Relaxed crystal structures

Ti40Ga10PN20 (Amm2), no spin, relaxed in r2SCAN:
{"group": "Amm2", "cell": {"a": 10.765, "b": 15.753, "c": 10.453}, "sites": [["P", "2a", 0, 0, 0.0811], ["Ga", "4d", 0, 0.1333, 0.1204], ["Ga", "4d", 0, 0.3001, 0.1115], ["Ga", "2a", 0, 0, 0.6087], ["Ga", "2b", 0.5, 0, 0.3898], ["Ga", "4e", 0.5, 0.1999, 0.3919], ["Ga", "4e", 0.5, 0.4017, 0.3946], ["Ti", "4c", 0.2511, 0, 0.4989], ["Ti", "8f", 0.2547, 0.2003, 0.5027], ["Ti", "8f", 0.247, 0.3996, 0.501], ["Ti", "2a", 0, 0, 0.8731], ["Ti", "4d", 0, 0.2016, 0.9044], ["Ti", "4d", 0, 0.3979, 0.916], ["Ti", "2b", 0.5, 0, 0.0901], ["Ti", "4e", 0.5, 0.1999, 0.0869], ["Ti", "4e", 0.5, 0.4002, 0.0839], ["Ti", "4c", 0.356, 0, 0.755], ["Ti", "8f", 0.3571, 0.1988, 0.7583], ["Ti", "8f", 0.3535, 0.4005, 0.7584], ["Ti", "4c", 0.1447, 0, 0.2497], ["Ti", "8f", 0.1566, 0.2034, 0.2503], ["Ti", "8f", 0.1517, 0.3986, 0.2375], ["N", "4c", 0.1951, 0, 0.8592], ["N", "8f", 0.1929, 0.1975, 0.869], ["N", "8f", 0.1914, 0.3991, 0.8695], ["N", "4c", 0.3089, 0, 0.136], ["N", "8f", 0.3132, 0.2001, 0.1361], ["N", "8f", 0.3138, 0.4003, 0.1335]]}

Ti4GaB2 (Cmcm), relaxed in r2SCAN:
{"group": "Cmcm", "cell": {"a": 3.285, "b": 10.641, "c": 11.314}, "sites": [["Ti", "4a", 0, 0, 0], ["Ti", "4c", 0, 0.4253, 0.25], ["Ti", "8f", 0, 0.2628, 0.606], ["Ga", "4c", 0, 0.1153, 0.25], ["B", "8f", 0, 0.3682, 0.0604]]}
